Relaxed point defects in ScBiS3 (Pnma)

Each is one defect in a periodic cell, named by the atoms that it adds and removes. Nearby atoms may have rearranged, and its site needn't be the most stable one. Unless it was free, the lattice is the bulk crystal's, which may come from another functional.

One S vacancy (Bi12S35Sc12, charge +2), relaxed in r2SCAN+rVV10:
59
Lattice="9.3172 -3.8267 0 0 -11.48 0 0 0 -13.01" pbc="T T T"
S 6.14 -10.509 -12.707
S 6.108 -6.702 -12.726
S 6.16 -2.886 -12.676
Sc 1.665 -2.633 -12.677
Sc 1.648 -6.933 -12.648
Sc 1.473 -10.526 -12.547
S 0.136 -0.973 -11.561
S 0.13 -8.613 -11.548
Bi 4.377 -4.777 -10.944
Bi 4.402 -12.443 -10.813
Bi 4.387 -8.612 -10.838
S 2.638 -6.667 -10.294
S 2.648 -2.891 -10.299
S 2.715 -10.527 -10.23
S 7.429 -14.346 -9.283
S 7.491 -10.473 -9.305
S 7.494 -6.744 -9.304
Bi 9.098 -12.442 -8.565
Bi 9.094 -4.776 -8.568
Bi 9.121 -8.609 -8.317
S 4.749 -12.453 -7.988
S 4.763 -8.608 -7.994
S 4.743 -4.768 -8.006
Sc 6.178 -10.548 -7.06
Sc 6.161 -6.66 -7.063
Sc 6.182 -2.883 -7.007
S 1.524 -10.523 -6.807
S 1.512 -6.689 -6.777
S 1.511 -2.872 -6.78
S 7.803 -12.429 -6.199
S 7.807 -4.795 -6.196
S 7.76 -8.608 -6.113
Sc 3.155 -12.438 -6.004
Sc 3.159 -8.619 -6.016
Sc 3.19 -4.773 -6.004
S 4.581 -10.532 -5.073
S 4.576 -6.697 -5.072
S 4.579 -2.859 -5.041
Bi 0.235 -10.521 -4.421
Bi 0.276 -6.703 -4.381
Bi 0.272 -2.865 -4.378
S 1.928 -8.619 -3.716
S 1.944 -4.784 -3.713
S 1.922 -0.947 -3.71
S 6.497 -8.599 -2.873
S 6.619 -12.426 -2.776
S 6.607 -4.81 -2.785
Bi 4.858 -10.568 -2.187
Bi 4.85 -6.65 -2.167
Bi 4.975 -2.873 -2.12
S 9.171 -14.352 -1.468
S 9.186 -10.428 -1.348
S 9.182 -6.8 -1.346
Sc 7.575 -8.615 -0.663
Sc 7.792 -4.793 -0.452
Sc 7.792 -12.426 -0.446
S 3.19 -8.686 -0.356
S 3.218 -12.353 -0.341
S 3 -4.786 -0.269

One S vacancy (Bi12S35Sc12, charge -2), loosely relaxed in r2SCAN+rVV10:
59
Lattice="9.3172 -3.8267 0 0 -11.48 0 0 0 -13.01" pbc="T T T"
S 6.158 -6.692 -12.79
S 6.167 -10.494 -12.741
Sc 1.361 -10.558 -12.607
S 6.148 -2.9 -12.642
Sc 1.439 -6.76 -12.543
Sc 1.42 -2.891 -12.495
S 0.044 -8.686 -11.558
S 9.301 -8.694 -11.609
S 9.275 -4.804 -11.598
Bi 4.371 -8.885 -10.908
Bi 4.192 -4.893 -10.815
Bi 3.494 -11.852 -10.403
S 2.598 -6.893 -10.233
S 2.461 -3.132 -10.146
S 7.481 -10.5 -9.256
S 7.555 -6.67 -9.276
S 7.547 -14.328 -9.237
Bi 9.237 -8.568 -8.749
Bi 0.012 -0.886 -8.707
Bi 9.173 -12.38 -8.618
S 4.866 -8.606 -7.989
S 4.876 -4.78 -7.999
S 4.874 -12.397 -7.923
Sc 6.274 -10.48 -6.961
Sc 6.306 -6.692 -7.019
Sc 6.267 -2.865 -6.988
S 1.648 -10.5 -6.873
S 1.629 -6.673 -6.82
S 1.627 -2.839 -6.825
S 7.901 -12.417 -6.177
S 7.931 -8.583 -6.208
S 7.932 -4.764 -6.204
Sc 3.284 -12.43 -6.006
Sc 3.282 -8.577 -6.042
Sc 3.274 -4.765 -6.035
S 4.673 -6.672 -5.086
S 4.654 -2.866 -5.057
S 4.641 -10.491 -5.034
Bi 0.334 -10.509 -4.487
Bi 0.322 -2.84 -4.489
Bi 0.337 -6.668 -4.447
S 2.006 -8.588 -3.764
S 2.002 -4.759 -3.754
S 1.997 -0.931 -3.733
S 6.469 -8.634 -2.813
S 6.427 -4.748 -2.789
S 6.473 -12.468 -2.726
Bi 4.822 -10.528 -2.009
Bi 4.825 -6.714 -2.042
Bi 4.828 -2.866 -1.882
S 9.168 -14.341 -1.549
S 9.181 -10.573 -1.514
S 9.195 -6.698 -1.517
Sc 7.76 -8.618 -0.584
Sc 7.714 -4.799 -0.567
Sc 7.712 -12.446 -0.481
S 3.082 -8.668 -0.309
S 3.034 -4.827 -0.31
S 3.042 -12.4 -0.11

One S vacancy (Bi12S35Sc12, charge -1, atomic moments summing to 0.7 μB), relaxed in r2SCAN+rVV10:
59
Lattice="9.3172 -3.8267 0 0 -11.48 0 0 0 -13.01" pbc="T T T"
S 6.218 -10.526 -12.685
S 6.252 -6.664 -12.729
S 6.255 -2.909 -12.71
Sc 1.576 -10.53 -12.579
Sc 1.536 -6.704 -12.526
Sc 1.54 -2.873 -12.519
S 0.186 -8.671 -11.521
S 0.121 -4.788 -11.544
S 0.188 -0.906 -11.539
Bi 4.215 -12.239 -10.867
Bi 4.218 -8.804 -10.855
Bi 4.381 -4.793 -10.886
S 2.709 -6.7 -10.238
S 2.722 -2.868 -10.24
S 7.388 -14.346 -9.278
S 7.389 -10.517 -9.277
S 7.391 -6.693 -9.302
Bi 9.048 -12.426 -8.577
Bi 9.075 -8.604 -8.629
Bi 9.051 -4.787 -8.578
S 4.719 -12.399 -7.973
S 4.711 -8.636 -7.968
S 4.728 -4.784 -7.983
Sc 6.132 -10.512 -6.978
Sc 6.122 -6.705 -7.019
Sc 6.113 -2.859 -7.014
S 1.508 -10.513 -6.841
S 1.491 -6.694 -6.813
S 1.493 -2.865 -6.814
S 7.759 -12.44 -6.191
S 7.779 -8.598 -6.214
S 7.755 -4.783 -6.205
Sc 3.141 -12.428 -6.018
Sc 3.146 -8.61 -6.011
Sc 3.143 -4.778 -6.015
S 4.538 -10.522 -5.017
S 4.544 -6.692 -5.049
S 4.537 -2.863 -5.045
Bi 0.219 -10.519 -4.4
Bi 0.206 -6.687 -4.423
Bi 0.206 -2.868 -4.422
S 1.88 -8.599 -3.749
S 1.881 -4.782 -3.748
S 1.881 -0.956 -3.748
S 6.632 -12.449 -2.757
S 6.621 -8.623 -2.778
S 6.652 -4.784 -2.804
Bi 4.951 -10.535 -2.031
Bi 4.981 -6.698 -2.039
Bi 4.984 -2.883 -2.017
S 9.304 -14.327 -1.48
S 9.239 -10.532 -1.453
S 9.275 -6.709 -1.47
Sc 7.836 -8.602 -0.481
Sc 7.866 -4.792 -0.501
S 3.173 -12.443 -0.371
Sc 7.849 -12.444 -0.45
S 3.179 -8.605 -0.36
S 3.156 -4.79 -0.326

One Sc vacancy (Bi12S36Sc11, charge -3), loosely relaxed in r2SCAN+rVV10:
59
Lattice="9.3172 -3.8267 0 0 -11.48 0 0 0 -13.01" pbc="T T T"
S 6.198 -10.527 -12.688
S 6.297 -6.651 -12.693
S 6.321 -2.926 -12.673
Sc 1.517 -6.745 -12.496
Sc 1.536 -2.836 -12.485
S 0.095 -8.533 -11.492
S 0.119 -4.794 -11.532
S 0.129 -1.043 -11.503
Bi 4.398 -12.379 -11.02
Bi 4.406 -8.67 -11.023
Bi 4.471 -4.793 -10.913
S 2.755 -10.524 -10.435
S 2.793 -6.697 -10.24
S 2.801 -2.879 -10.23
S 7.346 -14.35 -9.267
S 7.331 -10.502 -9.243
S 7.337 -6.705 -9.244
Bi 9.063 -12.434 -8.773
Bi 9.075 -4.775 -8.752
Bi 9.028 -8.605 -8.615
S 4.756 -12.45 -7.955
S 4.761 -8.613 -7.956
S 4.745 -4.766 -7.946
S 1.5 -10.524 -6.882
Sc 6.111 -10.548 -6.939
S 1.482 -6.685 -6.856
Sc 6.107 -6.686 -6.936
Sc 6.155 -2.853 -6.908
S 1.475 -2.874 -6.841
S 7.765 -12.42 -6.181
S 7.771 -8.609 -6.17
S 7.77 -4.802 -6.21
Sc 3.094 -12.391 -6.07
Sc 3.101 -8.661 -6.079
Sc 3.139 -4.776 -6.004
S 4.494 -10.525 -5.013
S 4.483 -6.711 -5.024
S 4.494 -2.852 -5.015
Bi 0.189 -6.709 -4.486
Bi 0.163 -2.846 -4.462
Bi 0.114 -10.518 -4.162
S 1.871 -8.597 -3.785
S 1.845 -4.78 -3.774
S 1.858 -0.959 -3.773
S 6.72 -4.807 -2.767
S 6.532 -12.405 -2.694
S 6.524 -8.647 -2.723
Bi 4.929 -6.692 -1.957
Bi 4.961 -2.897 -1.963
Bi 4.781 -10.531 -1.935
S 0.041 -10.469 -1.47
S 9.254 -10.518 -1.469
S 9.311 -6.738 -1.479
Sc 7.936 -12.48 -0.48
Sc 7.866 -8.592 -0.506
Sc 8.002 -4.731 -0.524
S 3.276 -12.599 -0.412
S 3.254 -8.467 -0.409
S 3.172 -4.796 -0.266

One Sc vacancy (Bi12S36Sc11, charge -2, atomic moments summing to 0.6 μB), relaxed in r2SCAN+rVV10:
59
Lattice="9.3172 -3.8267 0 0 -11.48 0 0 0 -13.01" pbc="T T T"
S 6.195 -10.524 -12.692
S 6.282 -6.673 -12.674
S 6.313 -2.906 -12.645
Sc 1.561 -6.698 -12.54
Sc 1.577 -2.878 -12.529
S 0.139 -8.491 -11.496
S 0.13 -4.796 -11.531
S 0.152 -1.104 -11.482
Bi 4.328 -12.372 -11.051
Bi 4.334 -8.665 -11.056
Bi 4.52 -4.788 -10.897
S 2.61 -10.52 -10.482
S 2.801 -6.67 -10.257
S 2.811 -2.9 -10.252
S 7.378 -14.348 -9.27
S 7.362 -10.516 -9.254
S 7.356 -6.699 -9.248
Bi 9.074 -12.435 -8.669
Bi 9.075 -4.781 -8.652
Bi 9.04 -8.609 -8.593
S 4.725 -12.432 -7.972
S 4.731 -8.622 -7.974
S 4.736 -4.776 -7.959
Sc 6.101 -10.538 -6.966
Sc 6.099 -6.702 -6.957
Sc 6.126 -2.85 -6.953
S 1.492 -10.525 -6.833
S 1.488 -6.688 -6.84
S 1.477 -2.87 -6.821
S 7.755 -12.429 -6.188
S 7.759 -8.61 -6.179
S 7.751 -4.788 -6.195
Sc 3.119 -12.42 -6.039
Sc 3.123 -8.634 -6.045
Sc 3.138 -4.772 -6.004
S 4.508 -10.526 -5.012
S 4.502 -6.698 -5.019
S 4.515 -2.862 -5.015
Bi 0.192 -6.704 -4.447
Bi 0.166 -2.852 -4.418
Bi 0.148 -10.52 -4.283
S 1.873 -8.602 -3.763
S 1.855 -4.782 -3.763
S 1.86 -0.957 -3.755
S 6.561 -12.403 -2.706
S 6.547 -8.641 -2.729
S 6.731 -4.806 -2.739
Bi 4.824 -10.534 -1.984
Bi 4.941 -6.69 -1.971
Bi 4.982 -2.888 -1.97
S 9.257 -14.312 -1.492
S 9.254 -10.511 -1.471
S 9.297 -6.742 -1.473
Sc 7.926 -12.465 -0.459
Sc 7.856 -8.602 -0.491
Sc 7.987 -4.745 -0.48
S 3.247 -12.586 -0.44
S 3.229 -8.472 -0.44
S 3.225 -4.789 -0.284

One Bi vacancy (Bi11S36Sc12, charge -3), loosely relaxed in r2SCAN+rVV10:
59
Lattice="9.3172 -3.8267 0 0 -11.48 0 0 0 -13.01" pbc="T T T"
S 6.091 -6.695 -12.671
S 6.098 -2.88 -12.673
S 6.104 -10.542 -12.643
Sc 1.378 -2.87 -12.567
Sc 1.457 -10.462 -12.514
Sc 1.451 -6.775 -12.524
S 9.285 -12.445 -11.567
S 9.292 -8.599 -11.609
S 9.29 -4.805 -11.61
Bi 4.17 -12.256 -10.791
Bi 4.171 -4.981 -10.806
S 2.615 -2.879 -10.246
S 2.418 -10.575 -10.145
S 2.399 -6.643 -10.143
S 7.571 -6.689 -9.261
S 7.562 -14.337 -9.245
S 7.571 -10.536 -9.238
Bi 9.315 -8.642 -8.809
Bi 9.298 -4.759 -8.758
Bi 9.271 -12.431 -8.64
S 4.907 -12.433 -7.982
S 4.89 -8.61 -8.011
S 4.896 -4.777 -7.994
Sc 6.27 -10.444 -6.987
Sc 6.289 -6.752 -7.014
Sc 6.314 -2.882 -6.983
S 1.642 -10.52 -6.8
S 1.639 -6.69 -6.808
S 1.666 -2.863 -6.844
S 7.935 -12.428 -6.193
S 7.957 -8.606 -6.191
S 7.939 -4.792 -6.209
Sc 3.338 -8.604 -6.062
Sc 3.294 -12.419 -6.025
Sc 3.299 -4.797 -6.031
S 4.68 -6.678 -5.062
S 4.676 -2.867 -5.071
S 4.673 -10.531 -5.049
Bi 0.329 -10.517 -4.451
Bi 0.333 -6.69 -4.456
Bi 0.322 -2.862 -4.524
S 2.013 -8.604 -3.782
S 2.002 -4.769 -3.759
S 2.004 -0.961 -3.747
S 6.426 -4.805 -2.758
S 6.43 -12.435 -2.745
S 6.378 -8.618 -2.72
Bi 4.837 -2.882 -2.001
Bi 4.744 -10.511 -1.879
Bi 4.732 -6.722 -1.901
S 9.13 -14.359 -1.497
S 9.117 -10.507 -1.496
S 9.122 -6.716 -1.526
Sc 7.709 -12.436 -0.529
Sc 7.668 -8.621 -0.515
Sc 7.688 -4.791 -0.535
S 3.002 -8.613 -0.38
S 3.017 -12.425 -0.291
S 3.009 -4.807 -0.297

One Bi vacancy (Bi11S36Sc12, charge -2, atomic moments summing to 0.6 μB), relaxed in r2SCAN+rVV10:
59
Lattice="9.3172 -3.8267 0 0 -11.48 0 0 0 -13.01" pbc="T T T"
S 6.151 -10.54 -12.69
S 6.146 -6.694 -12.706
S 6.166 -2.882 -12.689
Sc 1.464 -10.54 -12.46
Sc 1.461 -6.7 -12.457
Sc 1.451 -2.873 -12.545
S 0.018 -4.761 -11.567
S 0.018 -0.987 -11.568
S 0.017 -8.621 -11.539
Bi 4.271 -12.281 -10.845
Bi 4.262 -4.948 -10.843
S 2.635 -10.461 -10.259
S 2.672 -2.871 -10.255
S 2.608 -6.747 -10.24
S 7.497 -6.688 -9.251
S 7.483 -14.344 -9.25
S 7.494 -10.534 -9.25
Bi 9.2 -8.623 -8.703
Bi 9.192 -4.771 -8.662
Bi 9.191 -12.435 -8.618
S 4.833 -12.429 -7.987
S 4.83 -8.604 -7.964
S 4.835 -4.786 -7.986
Sc 6.194 -10.468 -6.992
Sc 6.201 -6.741 -6.991
Sc 6.222 -2.868 -6.982
S 1.588 -10.517 -6.798
S 1.582 -6.696 -6.803
S 1.588 -2.864 -6.831
S 7.861 -12.43 -6.2
S 7.897 -8.611 -6.218
S 7.874 -4.779 -6.215
Sc 3.233 -12.425 -6.033
Sc 3.276 -8.607 -6.038
Sc 3.231 -4.787 -6.036
S 4.605 -2.868 -5.053
S 4.613 -10.54 -5.033
S 4.613 -6.672 -5.034
Bi 0.26 -2.864 -4.478
Bi 0.279 -10.517 -4.431
Bi 0.282 -6.695 -4.43
S 1.949 -4.77 -3.764
S 1.95 -0.964 -3.759
S 1.971 -8.605 -3.746
S 6.507 -12.45 -2.765
S 6.485 -8.622 -2.76
S 6.505 -4.793 -2.771
Bi 4.845 -10.537 -1.974
Bi 4.833 -6.709 -1.98
Bi 4.873 -2.88 -1.994
S 9.194 -14.343 -1.497
S 9.185 -10.522 -1.483
S 9.178 -6.712 -1.507
Sc 7.777 -12.436 -0.506
S 2.987 -8.614 -0.471
Sc 7.741 -8.618 -0.507
Sc 7.763 -4.793 -0.524
S 3.069 -12.438 -0.315
S 3.061 -4.795 -0.315

One interstitial S atom (Bi12S37Sc12, charge -2), loosely relaxed in r2SCAN+rVV10:
61
Lattice="9.3172 -3.8267 0 0 -11.48 0 0 0 -13.01" pbc="T T T"
S 5.938 -6.728 -12.991
S 6.039 -10.51 -12.661
S 6.019 -2.905 -12.669
Sc 1.316 -10.515 -12.57
Sc 1.323 -6.678 -12.61
Sc 1.263 -2.883 -12.545
S 9.24 -12.438 -11.585
S 9.214 -8.633 -11.633
S 9.187 -4.75 -11.605
Bi 4.328 -8.449 -10.852
Bi 4.104 -12.408 -10.836
Bi 4.162 -4.733 -10.82
S 2.475 -10.502 -10.222
S 2.422 -6.692 -10.229
S 2.308 -2.686 -10.151
S 5.946 -6.451 -10.088
S 7.543 -14.425 -9.229
S 7.623 -10.486 -9.203
S 8.248 -6.838 -9.05
Bi 9.188 -12.491 -8.711
Bi 0.238 -0.879 -8.616
Bi 0.293 -5.008 -8.362
S 4.892 -12.431 -7.981
S 4.858 -8.746 -8.03
S 4.699 -4.55 -7.972
Sc 6.226 -6.606 -7.503
Sc 6.335 -10.555 -6.986
Sc 6.311 -2.856 -6.97
S 1.728 -10.519 -6.757
S 1.76 -6.786 -6.684
S 1.71 -2.873 -6.742
S 7.951 -4.79 -6.266
S 7.953 -12.458 -6.183
S 8.016 -8.68 -6.171
Sc 3.346 -12.433 -5.96
Sc 3.399 -8.641 -5.978
Sc 3.359 -4.805 -5.903
S 4.866 -6.702 -5.247
S 4.747 -10.557 -5.028
S 4.717 -2.856 -4.999
Bi 0.361 -10.536 -4.456
Bi 0.248 -2.862 -4.538
Bi 0.343 -6.725 -4.395
S 2.062 -8.651 -3.71
S 1.957 -4.771 -3.705
S 1.99 -0.984 -3.723
S 6.417 -8.674 -2.822
S 6.405 -4.753 -2.799
S 6.357 -12.448 -2.685
Bi 4.732 -6.724 -2.273
Bi 4.711 -10.511 -1.971
Bi 4.705 -2.903 -2.009
S 9.069 -6.679 -1.556
S 9.039 -14.347 -1.539
S 9.027 -10.566 -1.545
Sc 7.667 -8.588 -0.57
Sc 7.634 -12.466 -0.495
Sc 7.643 -4.811 -0.541
S 2.952 -12.438 -0.294
S 2.943 -8.602 -0.325
S 2.918 -4.769 -0.339

One interstitial S atom (Bi12S37Sc12, charge -1, atomic moments summing to 0.7 μB), loosely relaxed in r2SCAN+rVV10:
61
Lattice="9.3172 -3.8267 0 0 -11.48 0 0 0 -13.01" pbc="T T T"
S 5.932 -6.701 -12.904
S 6.044 -10.516 -12.652
S 6.027 -2.875 -12.667
Sc 1.352 -10.512 -12.559
Sc 1.346 -6.695 -12.581
Sc 1.305 -2.876 -12.557
S 9.275 -12.439 -11.568
S 9.254 -8.628 -11.597
S 9.235 -4.765 -11.583
Bi 4.232 -4.725 -10.994
Bi 4.192 -12.413 -10.882
Bi 4.34 -8.537 -10.861
S 2.523 -10.52 -10.208
S 2.542 -6.672 -10.241
S 2.463 -2.791 -10.218
S 6.129 -6.481 -9.938
S 7.536 -14.422 -9.254
S 7.581 -10.51 -9.227
S 8.09 -6.824 -9.09
Bi 9.156 -12.489 -8.658
Bi 0.168 -0.828 -8.627
Bi 0.253 -5.059 -8.497
S 4.875 -12.432 -7.983
S 4.82 -8.733 -7.992
S 4.698 -4.595 -7.964
Sc 6.209 -6.622 -7.36
Sc 6.31 -10.545 -6.976
Sc 6.27 -2.868 -6.987
S 1.672 -10.523 -6.761
S 1.67 -2.866 -6.785
S 1.685 -6.757 -6.715
S 7.947 -4.783 -6.289
S 7.921 -12.464 -6.181
S 8.013 -8.669 -6.234
Sc 3.301 -12.435 -5.978
Sc 3.339 -8.633 -5.976
Sc 3.309 -4.795 -5.935
S 4.785 -6.699 -5.182
S 4.703 -10.547 -5.021
S 4.685 -2.856 -5.001
Bi 0.236 -2.872 -4.557
Bi 0.329 -10.532 -4.425
Bi 0.29 -6.707 -4.398
S 2.012 -8.628 -3.706
S 1.927 -4.772 -3.717
S 1.962 -0.99 -3.731
S 6.429 -8.645 -2.797
S 6.427 -4.763 -2.788
S 6.406 -12.429 -2.702
Bi 4.742 -6.707 -2.235
Bi 4.749 -2.882 -2.081
Bi 4.743 -10.503 -2.011
S 9.057 -14.348 -1.507
S 9.049 -10.543 -1.514
S 9.055 -6.68 -1.52
Sc 7.659 -12.449 -0.477
Sc 7.666 -8.592 -0.534
Sc 7.648 -4.793 -0.511
S 2.928 -4.774 -0.385
S 2.984 -12.43 -0.3
S 2.985 -8.603 -0.305

One interstitial Sc atom (Bi12S36Sc13, charge +3), loosely relaxed in r2SCAN+rVV10:
61
Lattice="9.3172 -3.8267 0 0 -11.48 0 0 0 -13.01" pbc="T T T"
S 6.32 -2.866 -12.755
S 6.286 -10.524 -12.697
S 6.33 -6.668 -12.749
Sc 1.635 -2.824 -12.551
Sc 1.639 -10.523 -12.54
Sc 1.643 -6.721 -12.535
S 0.244 -8.588 -11.52
S 0.295 -4.775 -11.471
S 0.225 -0.961 -11.544
Bi 4.8 -4.775 -11.339
Bi 4.659 -8.686 -10.954
Bi 4.648 -12.364 -10.906
S 3.021 -6.643 -10.393
S 2.988 -2.908 -10.395
S 2.918 -10.518 -10.294
S 7.273 -14.363 -9.274
S 7.097 -10.602 -9.314
S 7.103 -6.628 -9.314
Sc 2.305 -4.788 -8.83
Bi 8.941 -12.436 -8.587
Bi 8.938 -4.804 -8.588
Bi 8.538 -8.617 -8.526
S 4.605 -12.493 -7.985
S 4.611 -8.615 -7.99
S 4.578 -4.758 -7.899
S 1.51 -6.565 -7.059
S 1.492 -3.019 -7.028
Sc 6.056 -2.823 -6.954
Sc 5.91 -10.56 -6.946
S 1.324 -10.533 -6.912
Sc 5.965 -6.734 -6.944
S 7.659 -12.4 -6.211
S 7.634 -4.821 -6.232
Sc 2.981 -12.461 -6.087
Sc 2.973 -8.604 -6.109
S 7.528 -8.639 -6.13
Sc 3.076 -4.776 -5.777
S 4.305 -10.536 -5.016
S 4.4 -6.762 -4.973
S 4.443 -2.815 -4.985
Bi 0.029 -10.529 -4.497
Bi 0.003 -6.7 -4.167
Bi 0.004 -2.879 -4.194
S 1.722 -8.6 -3.858
S 1.717 -0.982 -3.849
S 1.729 -4.787 -3.674
S 6.707 -12.392 -2.776
S 6.697 -4.779 -2.822
S 6.714 -8.63 -2.745
Bi 5.012 -2.836 -2.177
Bi 4.971 -10.521 -2.094
Bi 5.011 -6.705 -2.149
S 0.041 -10.488 -1.493
S 9.305 -6.71 -1.47
S 9.303 -10.512 -1.448
Sc 7.962 -12.468 -0.459
S 3.266 -4.769 -0.453
Sc 7.989 -4.72 -0.523
Sc 7.932 -8.612 -0.407
S 3.3 -12.433 -0.322
S 3.295 -8.593 -0.321

One interstitial Bi atom (Bi13S36Sc12, charge +5), relaxed in r2SCAN+rVV10:
61
Lattice="9.3172 -3.8267 0 0 -11.48 0 0 0 -13.01" pbc="T T T"
S 6.217 -10.743 -12.926
S 6.289 -6.754 -12.872
S 6.251 -3.043 -12.861
Sc 1.554 -10.613 -12.565
Sc 1.462 -6.823 -12.601
Sc 1.402 -2.812 -12.379
S 3.282 -4.944 -12.076
S 9.234 -4.725 -11.622
Bi 4.76 -8.959 -11.468
S 0.188 -8.653 -11.548
S 0.099 -4.915 -11.523
Bi 4.429 -12.607 -11.021
Bi 5.788 -5.04 -10.988
S 2.968 -10.557 -10.414
S 2.298 -2.273 -10.003
S 3.768 -7.194 -9.748
Bi 2.414 -4.766 -9.521
S 7.342 -14.286 -9.286
S 7.195 -10.471 -9.337
S 7.341 -6.602 -9.228
Bi 8.969 -12.353 -8.684
Bi 9.123 -4.689 -8.564
Bi 8.725 -8.622 -8.293
S 4.534 -8.235 -8.131
S 4.663 -12.421 -8.025
S 4.636 -4.57 -7.996
Sc 6.06 -10.627 -7.048
Sc 6.106 -6.477 -6.955
Sc 6.123 -2.712 -6.985
S 1.407 -10.451 -6.937
S 1.414 -6.546 -6.876
S 1.388 -2.853 -6.815
S 7.734 -12.316 -6.23
S 7.734 -4.67 -6.242
Sc 3.044 -12.359 -6.114
S 7.405 -8.554 -6.092
Sc 2.926 -8.538 -6.087
Sc 3.043 -4.661 -5.922
S 4.41 -10.392 -5.172
S 4.421 -6.667 -5.092
S 4.475 -2.766 -5.053
Bi 0.137 -10.471 -4.463
Bi 0.186 -6.623 -4.386
Bi 0.195 -2.807 -4.347
S 1.828 -8.546 -3.814
S 1.855 -0.879 -3.821
S 1.893 -4.736 -3.678
S 6.635 -4.853 -2.992
S 6.586 -12.542 -2.843
S 6.546 -8.676 -2.808
Bi 4.894 -6.727 -2.433
Bi 4.843 -10.639 -2.304
Bi 4.911 -2.954 -2.321
S 0.019 -10.539 -1.588
S 9.271 -10.617 -1.521
S 0.02 -2.991 -1.479
Sc 7.956 -4.816 -0.77
Sc 7.93 -8.702 -0.551
Sc 7.892 -12.602 -0.538
S 3.146 -8.638 -0.473
S 3.108 -12.604 -0.351

One interstitial Bi atom (Bi13S36Sc12, charge +3), relaxed in r2SCAN+rVV10:
61
Lattice="9.3172 -3.8267 0 0 -11.48 0 0 0 -13.01" pbc="T T T"
S 6.32 -10.515 -12.761
S 6.362 -6.679 -12.781
S 6.355 -2.863 -12.771
Sc 1.636 -6.725 -12.592
Sc 1.64 -2.814 -12.62
Sc 1.665 -10.529 -12.549
S 0.247 -0.965 -11.566
S 0.254 -8.6 -11.544
S 0.298 -4.764 -11.548
Bi 4.833 -4.791 -11.433
Bi 4.737 -12.319 -10.978
Bi 4.699 -8.703 -11.048
S 3.063 -6.706 -10.477
S 3.07 -2.829 -10.504
S 2.97 -10.519 -10.33
S 7.034 -10.661 -9.375
S 7.306 -14.371 -9.282
S 7.058 -6.604 -9.345
Bi 2.247 -4.727 -8.872
Bi 8.43 -8.647 -8.663
Bi 8.96 -12.456 -8.614
Bi 8.947 -4.814 -8.565
S 4.587 -12.513 -7.995
S 4.579 -8.616 -7.997
S 4.609 -4.755 -7.871
Sc 5.899 -10.561 -6.979
Sc 5.97 -6.782 -6.952
Sc 6.068 -2.786 -6.955
S 1.321 -10.533 -6.914
S 1.445 -6.626 -6.847
S 1.424 -2.944 -6.84
S 7.61 -4.828 -6.252
S 7.667 -12.384 -6.24
S 7.525 -8.661 -6.186
Sc 2.991 -12.444 -6.069
Sc 2.984 -8.634 -6.075
Sc 3.112 -4.779 -5.716
S 4.34 -10.546 -5.02
S 4.427 -6.771 -4.967
S 4.469 -2.802 -4.978
Bi 0.043 -10.529 -4.442
Bi 0.073 -6.7 -4.353
Bi 0.043 -2.88 -4.284
S 1.742 -8.621 -3.831
S 1.733 -0.967 -3.829
S 1.748 -4.785 -3.646
S 6.734 -12.401 -2.811
S 6.74 -8.626 -2.804
S 6.725 -4.771 -2.844
Bi 4.999 -10.52 -2.152
Bi 5.045 -6.707 -2.189
Bi 5.038 -2.831 -2.2
S 0.065 -10.494 -1.508
S 0.018 -6.699 -1.502
S 0.007 -2.871 -1.513
Sc 7.997 -12.448 -0.509
Sc 7.975 -8.628 -0.501
S 3.281 -4.775 -0.511
Sc 8.015 -4.731 -0.545
S 3.342 -12.415 -0.357
S 3.316 -8.603 -0.371

One interstitial Bi atom (Bi13S36Sc12, charge +2, atomic moments summing to 0.7 μB), loosely relaxed in r2SCAN+rVV10:
61
Lattice="9.3172 -3.8267 0 0 -11.48 0 0 0 -13.01" pbc="T T T"
S 6.284 -10.517 -12.752
S 6.319 -6.698 -12.767
S 6.334 -2.868 -12.715
Sc 1.65 -10.547 -12.557
Sc 1.623 -6.746 -12.621
Sc 1.65 -2.799 -12.645
S 0.243 -4.768 -11.652
S 0.25 -8.611 -11.551
S 0.24 -0.975 -11.573
Bi 4.748 -4.805 -11.31
Bi 4.603 -8.688 -11.017
Bi 4.702 -12.355 -10.889
S 2.981 -2.866 -10.46
S 2.975 -6.685 -10.433
S 2.925 -10.536 -10.303
S 6.948 -10.896 -9.455
S 7.016 -6.345 -9.397
S 7.389 -14.378 -9.25
Bi 8.252 -8.609 -9.118
Bi 2.024 -4.691 -8.711
Bi 8.966 -12.424 -8.608
Bi 9.006 -4.813 -8.532
S 4.603 -12.538 -7.968
S 4.626 -8.601 -8.01
S 4.654 -4.734 -7.856
Sc 5.997 -10.535 -7.018
Sc 6.061 -6.751 -6.986
Sc 6.103 -2.833 -6.951
S 1.38 -10.521 -6.898
S 1.499 -6.64 -6.804
S 1.488 -2.908 -6.756
S 7.66 -8.651 -6.386
S 7.708 -12.385 -6.224
S 7.707 -4.821 -6.203
Sc 3.049 -8.625 -6.057
Sc 3.053 -12.43 -6.027
Sc 3.201 -4.776 -5.72
S 4.424 -10.534 -5.04
S 4.516 -6.77 -4.983
S 4.54 -2.793 -4.947
Bi 0.096 -10.519 -4.463
Bi 0.099 -6.68 -4.405
Bi 0.064 -2.891 -4.283
S 1.771 -8.596 -3.825
S 1.748 -0.972 -3.802
S 1.782 -4.788 -3.649
S 6.713 -12.419 -2.787
S 6.706 -8.628 -2.847
S 6.707 -4.78 -2.817
Bi 5.028 -6.705 -2.168
Bi 4.994 -10.534 -2.134
Bi 5.026 -2.845 -2.14
S 0.032 -10.506 -1.495
S 9.307 -10.542 -1.516
S 9.294 -6.694 -1.514
Sc 7.913 -8.638 -0.562
Sc 7.962 -12.454 -0.491
S 3.263 -4.79 -0.47
Sc 7.964 -4.74 -0.517
S 3.317 -12.421 -0.362
S 3.29 -8.614 -0.375
